Relaxed crystal structures

TiPdGe (Pnma), relaxed in OFR2:
{"group": "Pnma", "cell": {"a": 6.352, "b": 3.83, "c": 7.51}, "sites": [["Ti", "4c", 0.0351, 0.25, 0.184], ["Pd", "4c", 0.1429, 0.25, 0.5616], ["Ge", "4c", 0.2419, 0.25, 0.8764]]}
